Relaxed structures: I4/mmm ZrH2(112) on Pbca ZnSb(010)

3 cells of ZrH2(112) on 1 of ZnSb(010), with [1-31] along [100]; the film is strained by +4.6% and −3.3% in the plane and −0.4% along its normal. The learned potential PET-MAD placed the film on the substrate, for up to three pairs of terminations. DFT then relaxed up to 6 Å on each side of the interface, with the rest of the substrate held and the rest of the film rigid, and the same atoms of each slab alone.

The interface (42 H, 24 Sb, 24 Zn and 21 Zr atoms), relaxed in r2SCAN+rVV10:
111
Lattice="6.194 0 0 0 8.0971 0 0 0 46.08" pbc="T T F"
Sb 0.858 0.856 6.588
Sb 3.955 3.196 6.587
Zn 5.638 4.98 7.545
Zn 2.544 7.169 7.55
Sb 2.131 4.704 8.162
Sb 5.233 7.444 8.164
Zn 3.184 1.381 8.338
Zn 0.086 2.669 8.341
Zn 3.296 5.067 10.527
Zn 0.201 7.082 10.531
Sb 2.179 0.886 10.742
Sb 5.275 3.166 10.745
Sb 0.881 4.934 11.991
Sb 3.978 7.211 11.991
Zn 5.953 1.024 12.159
Zn 2.856 3.025 12.159
Zn 5.953 5.072 14.389
Zn 2.856 7.073 14.389
Sb 0.881 0.886 14.558
Sb 3.978 3.163 14.558
Sb 2.216 4.934 15.837
Sb 5.313 7.211 15.837
Zn 3.338 1.024 16.005
Zn 0.241 3.025 16.005
Zn 3.338 5.072 18.235
Zn 0.241 7.073 18.235
Sb 2.216 0.886 18.404
Sb 5.313 3.163 18.404
Sb 0.881 4.934 19.682
Sb 3.978 7.211 19.682
Zn 5.953 1.024 19.851
Zn 2.856 3.025 19.851
Zn 5.953 5.072 22.081
Zn 2.856 7.073 22.081
Sb 0.881 0.886 22.249
Sb 3.978 3.163 22.249
Sb 2.182 4.913 23.476
Sb 5.304 7.227 23.504
Zn 0.243 3.022 23.642
Zn 3.322 1.067 23.805
Zn 3.171 4.705 25.883
Zn 0.218 6.991 25.888
Sb 5.194 3.036 26.053
Sb 2.081 0.82 26.279
Sb 3.959 6.969 27.044
Sb 0.9 4.795 27.256
Zn 5.688 0.893 27.579
Zn 2.975 2.853 27.996
Zr 5.65 3.427 29.413
H 3.653 4.178 29.443
H 5.75 1.384 29.534
H 1.411 2.769 29.493
H 1.633 6.793 29.536
Zr 1.538 0.741 29.574
H 5.519 5.486 29.615
H 3.498 0.112 29.661
Zr 3.623 6.226 29.816
Zr 2.573 3.433 31.092
H 0.523 4.078 31.123
Zr 0.526 6.144 31.141
H 0.497 0.108 31.21
Zr 4.681 0.791 31.181
H 2.631 1.401 31.189
H 4.599 2.833 31.158
H 2.485 5.451 31.273
H 4.756 6.847 31.311
H 1.536 2.823 32.828
H 3.643 4.074 32.828
H 3.609 0.117 32.875
Zr 1.578 0.753 32.892
H 5.752 1.4 32.86
Zr 5.691 3.455 32.86
H 5.666 5.509 32.855
Zr 3.629 6.142 32.915
H 1.59 6.787 32.86
H 0.492 0.125 34.528
Zr 4.656 0.774 34.53
H 2.626 1.42 34.534
H 4.622 2.824 34.528
Zr 2.591 3.473 34.53
H 0.562 4.119 34.534
H 2.557 5.523 34.528
Zr 0.526 6.172 34.53
H 4.691 6.818 34.534
H 3.55 0.221 36.177
Zr 1.498 0.858 36.157
H 5.65 1.492 36.176
H 1.485 2.92 36.177
Zr 5.627 3.557 36.157
H 3.585 4.191 36.176
H 5.614 5.619 36.177
Zr 3.562 6.256 36.157
H 1.521 6.89 36.176
H 0.333 0.258 37.778
H 2.575 1.587 37.773
H 4.462 2.957 37.778
H 0.51 4.286 37.773
H 2.398 5.656 37.778
H 4.639 6.985 37.773
Zr 4.556 0.922 37.908
Zr 2.491 3.621 37.908
Zr 0.426 6.32 37.908
Zr 1.429 0.969 39.207
Zr 5.559 3.668 39.207
Zr 3.494 6.367 39.207
H 3.411 0.308 39.583
H 5.654 1.622 39.579
H 1.346 3.007 39.583
H 3.589 4.321 39.579
H 5.475 5.706 39.583
H 1.524 7.02 39.579

The strained slab of I4/mmm ZrH2(112) alone (42 H and 21 Zr atoms), relaxed in r2SCAN+rVV10:
63
Lattice="6.194 0 0 0 8.0971 0 0 0 24" pbc="T T F"
H 3.522 0.04 6.962
H 5.779 1.358 6.962
H 1.458 2.739 6.962
H 3.715 4.057 6.962
H 5.587 5.438 6.962
H 1.65 6.756 6.962
Zr 1.554 0.697 7.276
Zr 5.683 3.396 7.276
Zr 3.618 6.095 7.276
Zr 4.64 0.712 8.602
Zr 2.575 3.411 8.602
Zr 0.511 6.11 8.602
H 0.427 0.047 8.742
H 2.661 1.379 8.739
H 4.556 2.746 8.742
H 0.596 4.078 8.739
H 2.491 5.445 8.742
H 4.726 6.777 8.739
H 3.586 0.107 10.342
H 5.67 1.372 10.339
H 1.521 2.806 10.342
H 3.605 4.071 10.339
H 5.651 5.505 10.342
H 1.54 6.77 10.339
Zr 1.527 0.74 10.371
Zr 5.657 3.439 10.371
Zr 3.592 6.138 10.371
H 0.441 0.127 12.005
Zr 4.604 0.775 12.007
H 2.575 1.422 12.011
H 4.57 2.826 12.005
Zr 2.539 3.475 12.007
H 0.51 4.121 12.011
H 2.506 5.525 12.005
Zr 0.475 6.174 12.007
H 4.639 6.82 12.011
Zr 1.446 0.86 13.634
Zr 5.575 3.559 13.634
Zr 3.511 6.258 13.634
H 3.498 0.223 13.654
H 5.598 1.494 13.653
H 1.434 2.922 13.654
H 3.534 4.193 13.653
H 5.563 5.621 13.654
H 1.469 6.892 13.653
H 2.523 1.589 15.25
H 0.459 4.288 15.25
H 4.588 6.987 15.25
H 0.281 0.26 15.255
H 4.411 2.959 15.255
H 2.346 5.658 15.255
Zr 4.504 0.924 15.386
Zr 2.44 3.623 15.386
Zr 0.375 6.322 15.386
Zr 1.378 0.971 16.684
Zr 5.507 3.67 16.684
Zr 3.443 6.369 16.684
H 3.359 0.31 17.06
H 5.602 1.624 17.056
H 1.294 3.009 17.06
H 3.537 4.323 17.056
H 5.424 5.708 17.06
H 1.473 7.022 17.056
